Pd3InSn2 (P-6m2)

Pd3InSn2 was built from Ni3InSn2 (P6/mmm; itself a constructed crystal) by replacing Ni by Pd, then rearranging the In and Sn atoms into a pattern of space group P-6m2.

Method
VASP relaxed the cell in r2SCAN, with PBE PAW potentials (Pd, In_d, Sn_d), a 450 eV cutoff, Gaussian smearing of 0.1 eV. That geometry also served for the hybrid HSE06 (VASP). A copy was also relaxed with PBEsol (VASP) and the machine-learned potential PET-OMat-S.

Computing times, on virtual CPUs of a shared Intel Xeon server
Method | k-points | One run
r2SCAN (VASP) | 8×8×9 | not given
r2SCAN (GPAW) | 8×8×9 | 3.6 min on 6 CPUs
PBEsol (VASP) | 8×8×9 | not given
LAK (VASP) | 8×8×9 | not given
HSE06 (VASP) | 6×6×8 | not given
PET-OMat-S | n/a | under 1 s on 1 CPU
PBEsol+DMFT (w2dynamics) | 10×10×10 | not given
One run is the wall time to compute the 6-atom cell from scratch, at fixed geometry with those k-points, plus any analysis of its bands, orbitals and charges, which differs between methods. HSE06 (VASP) takes its exact exchange from every second k-point along each axis. DMFT's k-points and times are for primitive cells, which can have fewer atoms, and one run covers its bands and all the iterations of its loop.

HSE06 tends to make a metal's bands too wide and its moments too large, so a GGA is often nearer to measurement. The density of states is a broadened average over interpolated bands, and can be 20% or more from the value at the Fermi level itself. The k-mesh alone can make changes of about 3% in the density of states, so its trend here is hardly resolved.

Structure
{"space_group": "P-6m2 (No. 187)", "abc_angstrom": [5.62, 5.62, 4.498], "angles": [90, 90, 120], "sites": [["Pd", "3j", 0.5004, 0.0009, 0], ["Sn", "1a", 0, 0, 0], ["In", "1d", 0.3333, 0.6667, 0.5], ["Sn", "1f", 0.6667, 0.3333, 0.5]]}

Stability
At 0 K, SOGGA11 in the program VASP finds it unstable, with imaginary vibration at the zone centre (down to 51i cm⁻¹).

Properties
Property | Method and value
Formation energy (eV/atom) | r2SCAN gives −0.441, PBEsol gives −0.472, PET-OMat-S gives −0.461
Volume per atom (Å³) | r2SCAN gives 20.50, PBEsol gives 20.03, PET-OMat-S gives 20.99
Bulk modulus (GPa) | PET-OMat-S gives 98
Density of states at E_F (states/eV per atom) | r2SCAN gives 0.45, HSE06 gives 0.30, PBEsol gives 0.49
Shear modulus (GPa) | PET-OMat-S gives 37
Debye temperature from elasticity (K) | PET-OMat-S gives 248
Highest phonon at Γ (cm⁻¹) | PET-OMat-S gives 225

It has no band gap in r2SCAN. It has none in HSE06 either. Dynamical mean-field theory (PBEsol+DMFT in w2dynamics; U = 5.1 eV and J = 0.7 eV on Pd d) describes the paramagnet at 600 K. Such results depend on U and J. The paramagnet is a Fermi liquid. It has a mass enhancement of 1.0 and no large unscreened d moment.